Relaxed structures: Fm-3m ScB12(110) on F-43m LuNiSb(110)

2 cells of ScB12(110) on 3 of LuNiSb(110), with [001] along [1-1-2]; the film is strained by +2.6% and +2.6% in the plane and −0.5% along its normal. The learned potential PET-MAD placed the film on the substrate, for up to three pairs of terminations. DFT then relaxed up to 6 Å on each side of the interface, with the rest of the substrate held and the rest of the film rigid, and the same atoms of each slab alone.

The interface (96 B, 33 Lu, 33 Ni, 33 Sb and 8 Sc atoms), relaxed in r2SCAN+rVV10:
203
Lattice="4.3831 6.1986 0 -8.7661 6.1986 0 0 0 46.08" pbc="T T F"
Sb -4.384 3.116 6.728
Sb -0.001 3.116 6.728
Sb -4.384 9.315 6.728
Lu 0 0.015 6.815
Lu -4.383 6.213 6.815
Lu 0 6.213 6.815
Ni -2.191 4.602 6.964
Ni 2.192 4.602 6.964
Ni -2.191 10.8 6.964
Ni 0 1.529 9.018
Lu -2.192 3.095 8.994
Sb -6.575 6.21 9.004
Sb -2.192 6.21 9.004
Sb 2.191 6.21 9.004
Ni -4.383 7.728 9.018
Ni 0 7.728 9.018
Lu -6.575 9.293 8.994
Lu -2.192 9.293 8.994
Sb 0 3.094 11.202
Ni -6.575 4.648 11.197
Ni -2.192 4.648 11.197
Ni 2.191 4.648 11.197
Lu -4.383 6.194 11.204
Lu 0 6.194 11.204
Sb -4.383 9.293 11.202
Sb 0 9.293 11.202
Lu -4.383 12.393 11.204
Ni 0 1.55 13.388
Lu -2.192 3.099 13.388
Lu 2.192 3.099 13.388
Sb -6.575 6.199 13.388
Sb -2.192 6.199 13.388
Sb 2.192 6.199 13.388
Ni -4.383 7.748 13.388
Ni 0 7.748 13.388
Lu -2.191 9.298 13.388
Lu 0 0 15.579
Sb -4.383 3.099 15.579
Sb 0 3.099 15.579
Ni -6.575 4.649 15.579
Ni -2.192 4.649 15.579
Ni 2.192 4.649 15.579
Lu -4.383 6.199 15.579
Lu 0 6.199 15.579
Sb -4.383 9.298 15.579
Ni 0 1.55 17.771
Lu -2.192 3.099 17.771
Lu 2.192 3.099 17.771
Sb -6.575 6.199 17.771
Sb -2.192 6.199 17.771
Sb 2.192 6.199 17.771
Ni -4.383 7.748 17.771
Ni 0 7.748 17.771
Lu -2.191 9.298 17.771
Lu 0 0 19.962
Sb -4.383 3.099 19.962
Sb 0 3.099 19.962
Ni -6.575 4.649 19.962
Ni -2.192 4.649 19.962
Ni 2.192 4.649 19.962
Lu -4.383 6.199 19.962
Lu 0 6.199 19.962
Sb -4.383 9.298 19.962
Ni 0 1.55 22.154
Lu -2.192 3.099 22.154
Lu 2.192 3.099 22.154
Sb -6.575 6.199 22.154
Sb -2.192 6.199 22.154
Sb 2.192 6.199 22.154
Ni -4.383 7.748 22.154
Ni 0 7.748 22.154
Lu -2.191 9.298 22.154
Sb -0.013 3.105 24.312
Ni 2.188 4.655 24.285
Lu -8.748 6.206 24.331
Sb -4.402 9.284 24.305
Sb -0.009 9.267 24.343
Ni -2.19 10.828 24.334
Ni -2.218 4.625 24.357
Lu -4.37 6.183 24.381
Lu -0.058 6.18 24.376
Sb 2.211 6.26 26.422
Lu -6.58 9.241 26.433
Lu -2.247 9.168 26.422
Ni 0.005 1.619 26.491
Lu -2.207 3.087 26.523
Sb -6.578 6.123 26.555
Ni -4.437 7.698 26.576
Ni -0.028 7.676 26.572
Sb -2.272 6.134 26.763
Ni 2.349 4.651 28.299
Sb -0.14 9.292 28.494
Sb -4.314 9.451 28.548
Sb -0.014 3.463 28.562
Lu 0.072 0.287 28.83
Ni -2.151 10.673 28.803
Ni -2.51 4.505 28.922
Lu 1.06 6.701 29.315
Lu -5.223 6.757 29.255
B -2.729 2.831 30.368
Sc -1.989 6.827 30.411
B -1.39 1.692 30.543
Sc 2.291 3.743 30.544
B -7.113 5.705 30.484
B -5.653 4.821 30.674
B 0.233 2.402 30.779
B -4.014 5.445 30.843
B -4.378 8.627 30.844
B -0.089 5.402 30.933
B 2.945 6.171 30.852
B -7.175 7.47 30.883
B 0.02 8.416 30.909
B -1.446 9.337 30.914
B -2.691 4.42 31.014
B -4.317 11.522 31.076
B -0.179 0.906 31.7
B -4.397 3.903 31.691
B 1.454 5.714 31.737
B -4.083 7.089 31.662
B -2.901 8.813 31.717
B 0.202 3.916 31.77
B 0.068 6.921 31.81
B -5.774 7.972 31.789
B -1.362 4.843 31.935
B -4.331 10.035 31.869
B -1.385 6.444 32.807
B -2.809 7.435 32.815
B -5.807 9.517 32.83
Sc -2.209 2.411 32.877
B 1.545 4.33 32.85
Sc -6.646 5.489 32.9
B -0.016 0.819 33.421
B -4.357 3.863 33.414
B -0.023 3.814 33.548
B 1.542 5.987 33.548
B -4.387 6.891 33.494
B -2.835 9.086 33.529
B 0.091 7.017 33.585
B -5.826 7.93 33.575
B -4.322 10.079 33.613
B -1.441 4.896 33.658
B -2.918 4.387 34.337
B -4.415 5.403 34.322
B -7.303 7.473 34.316
B 0.035 8.541 34.329
B -1.437 9.595 34.348
B -4.349 11.646 34.322
B -0.004 2.336 34.377
B 0.102 5.385 34.43
B 2.94 6.483 34.359
B -4.275 8.449 34.414
B -1.476 1.835 35.242
B -2.91 2.845 35.24
Sc 2.19 3.889 35.239
B -5.859 4.934 35.242
B -7.293 5.944 35.24
Sc -2.193 6.988 35.239
B -2.909 4.467 36.094
B 0.105 5.366 36.106
B -7.293 7.567 36.094
B -4.278 8.465 36.106
B -0.056 8.507 36.095
B -4.439 11.606 36.095
B -0.056 2.339 36.172
B -4.439 5.439 36.172
B 2.904 6.527 36.174
B -1.479 9.626 36.174
B -1.466 4.959 36.855
B -0.039 6.981 36.853
B -5.849 8.058 36.855
B -4.422 10.081 36.853
B -0.096 3.838 37.039
B 1.477 6.069 37.047
B -4.479 6.937 37.039
B -2.906 9.168 37.047
B 0.056 0.752 37.075
B -4.327 3.852 37.075
Sc -2.18 2.335 37.577
Sc -6.563 5.434 37.577
B 1.467 4.401 37.73
B -2.916 7.5 37.73
B -1.461 6.472 37.903
B -5.844 9.571 37.903
B -1.623 4.788 38.608
B 0.076 7.186 38.605
B -6.006 7.887 38.608
B -4.307 10.285 38.605
B -0.507 1.148 38.803
B -4.89 4.247 38.803
B 0.17 4.163 38.904
B 1.26 5.702 38.905
B -4.213 7.262 38.904
B -3.123 8.801 38.905
B -3.19 4.112 39.024
B -7.574 7.211 39.024
B 0.189 8.888 39.017
B -4.194 11.987 39.017
B 0.228 2.543 39.223
B -4.155 5.643 39.223
B 2.808 6.187 39.224
B -1.575 9.286 39.224
B -0.474 5.774 39.31
B -4.857 8.873 39.31

The strained slab of Fm-3m ScB12(110) alone (96 B and 8 Sc atoms), relaxed in r2SCAN+rVV10:
104
Lattice="4.3831 6.1986 0 -8.7661 6.1986 0 0 0 22.4" pbc="T T F"
Sc 2.313 3.675 6.693
Sc -2.071 6.774 6.693
B -2.719 2.576 6.823
B -7.102 5.676 6.823
B -1.389 1.649 6.909
B -5.772 4.748 6.909
B 0.19 2.305 7.161
B -4.193 5.404 7.161
B 2.897 6.137 7.162
B -1.486 9.236 7.163
B -3.016 4.223 7.3
B -0.244 5.486 7.269
B -7.399 7.323 7.299
B 0.02 8.521 7.291
B -4.626 8.585 7.268
B -4.363 11.619 7.291
B 0.2 3.931 7.949
B 1.37 5.586 7.949
B -4.183 7.03 7.949
B -3.013 8.685 7.95
B -0.291 0.871 8.091
B -4.675 3.97 8.091
B -1.505 4.692 8.129
B 0.084 6.941 8.127
B -5.888 7.792 8.129
B -4.3 10.04 8.127
B -1.433 6.326 8.998
B -5.816 9.426 8.998
B 1.52 4.239 9.075
B -2.863 7.338 9.075
Sc -2.244 2.253 9.229
Sc -6.627 5.352 9.228
B -0.142 0.765 9.786
B -0.04 3.743 9.819
B -4.525 3.864 9.786
B 1.468 5.874 9.82
B -4.423 6.843 9.819
B -2.915 8.973 9.821
B -1.518 4.753 9.889
B 0.024 6.932 9.887
B -5.901 7.852 9.889
B -4.359 10.031 9.887
B -2.998 4.291 10.644
B -7.381 7.39 10.644
B -0.034 8.48 10.643
B -4.418 11.58 10.643
B -0.043 2.283 10.7
B -0.011 5.322 10.719
B -4.426 5.382 10.7
B 2.844 6.363 10.702
B -4.394 8.421 10.719
B -1.539 9.463 10.702
B -1.538 1.754 11.56
B -2.972 2.764 11.558
Sc 2.128 3.808 11.557
B -5.922 4.853 11.56
B -7.355 5.863 11.558
Sc -2.255 6.907 11.557
B -2.972 4.386 12.412
B 0.043 5.285 12.424
B -7.355 7.485 12.412
B -4.34 8.384 12.424
B -0.118 8.426 12.413
B -4.501 11.525 12.413
B -0.118 2.258 12.49
B -4.501 5.357 12.49
B 2.841 6.446 12.492
B -1.542 9.545 12.492
B -1.529 4.877 13.173
B -0.101 6.9 13.171
B -5.912 7.977 13.173
B -4.484 10 13.171
B -0.006 0.671 13.393
B -4.389 3.771 13.393
B -0.158 3.757 13.357
B 1.415 5.988 13.365
B -4.541 6.856 13.357
B -2.968 9.087 13.365
Sc -2.243 2.254 13.895
Sc -6.626 5.353 13.895
B 1.405 4.32 14.048
B -2.978 7.419 14.048
B -1.524 6.391 14.221
B -5.907 9.49 14.221
B -1.685 4.707 14.927
B 0.013 7.104 14.923
B -6.068 7.806 14.927
B -4.37 10.204 14.923
B -0.57 1.067 15.121
B -4.953 4.166 15.121
B 0.108 4.082 15.222
B 1.198 5.621 15.223
B -4.275 7.181 15.222
B -3.186 8.72 15.223
B -3.253 4.031 15.342
B -7.636 7.13 15.342
B 0.127 8.807 15.335
B -4.256 11.906 15.335
B 0.166 2.462 15.541
B -4.217 5.561 15.541
B 2.746 6.106 15.542
B -1.637 9.205 15.542
B -0.536 5.693 15.628
B -4.919 8.792 15.628

The strained slab of Fm-3m ScB12(110) alone (96 B and 8 Sc atoms), relaxed in r2SCAN+rVV10:
104
Lattice="4.3831 6.1986 0 -8.7661 6.1986 0 0 0 22.4" pbc="T T F"
B -1.103 5.591 6.639
B -0.09 7.023 6.64
B -5.486 8.69 6.639
B -4.473 10.122 6.64
B 1.661 2.947 6.728
B 3.324 5.299 6.728
B -2.722 6.046 6.728
B -1.059 8.398 6.728
B -1.616 2.379 6.826
B -5.999 5.478 6.826
B 0.113 2.615 7.222
B -4.27 5.714 7.222
B 3.121 6.869 7.223
B -1.262 9.968 7.222
B -1.178 3.941 7.276
B -5.561 7.04 7.276
B 1.441 7.644 7.276
B -2.942 10.743 7.276
B 2.751 3.94 7.515
B -1.632 7.04 7.515
B -2.732 3.168 7.936
B -7.115 6.267 7.936
B 0.244 1.064 8.058
B -4.139 4.163 8.058
Sc 0.93 5.227 8.209
Sc -3.453 8.327 8.209
B -1.228 3.757 9.053
B -5.611 6.856 9.053
B 1.597 7.753 9.054
B -2.786 10.852 9.054
B 0.115 2.463 9.153
B -4.269 5.563 9.153
B 3.265 6.918 9.154
B -1.571 6.996 9.207
B -1.119 10.017 9.154
B -5.954 10.095 9.207
B -1.273 5.272 9.901
B 0.154 7.29 9.901
B -5.656 8.371 9.901
B -4.229 10.389 9.902
B -1.453 2.264 9.974
B 1.533 3.03 9.987
B -5.836 5.364 9.974
B 3.203 5.392 9.988
B -2.85 6.129 9.987
B -1.18 8.491 9.988
B 1.658 4.713 10.641
B -2.725 7.812 10.641
B 0.188 5.752 10.756
B -4.195 8.851 10.756
Sc -3.465 3.688 10.876
Sc -7.848 6.787 10.876
B -1.285 2.146 11.709
B 1.628 3.234 11.732
B -5.668 5.245 11.709
B -1.331 5.231 11.713
B 3.042 5.234 11.733
B -2.755 6.333 11.732
B 0.173 7.357 11.712
B -5.714 8.33 11.713
B -1.341 8.333 11.733
B -4.21 10.456 11.712
B 0.186 2.795 12.521
B -4.198 5.894 12.521
B 2.976 6.741 12.52
B -1.407 9.84 12.52
B -1.311 3.761 12.571
B -1.218 6.747 12.62
B -5.694 6.86 12.571
B 1.567 7.828 12.572
B -5.601 9.846 12.62
B -2.816 10.928 12.572
Sc 0.888 5.249 13.181
Sc -3.495 8.349 13.181
B 0.061 1.194 13.307
B -2.871 3.268 13.306
B -4.322 4.293 13.307
B -7.255 6.367 13.306
B 0.154 2.824 14.276
B -4.229 5.924 14.276
B -1.055 6.634 14.348
B 2.94 6.765 14.276
B -5.438 9.733 14.348
B -1.443 9.865 14.276
B -1.553 3.603 14.43
B -5.936 6.702 14.43
B 1.634 8.113 14.432
B -2.749 11.213 14.432
B -1.123 2.035 15.034
B -5.506 5.135 15.034
B 1.618 3.26 15.148
B 3.017 5.241 15.147
B -2.765 6.359 15.148
B -1.366 8.34 15.147
B -1.537 5.182 15.226
B 0.15 7.573 15.23
B -5.92 8.282 15.226
B -4.233 10.672 15.23
B 0.048 5.856 15.529
B -4.335 8.955 15.529
Sc -3.673 3.834 15.632
B 1.396 4.898 15.62
Sc -8.056 6.933 15.632
B -2.987 7.998 15.62
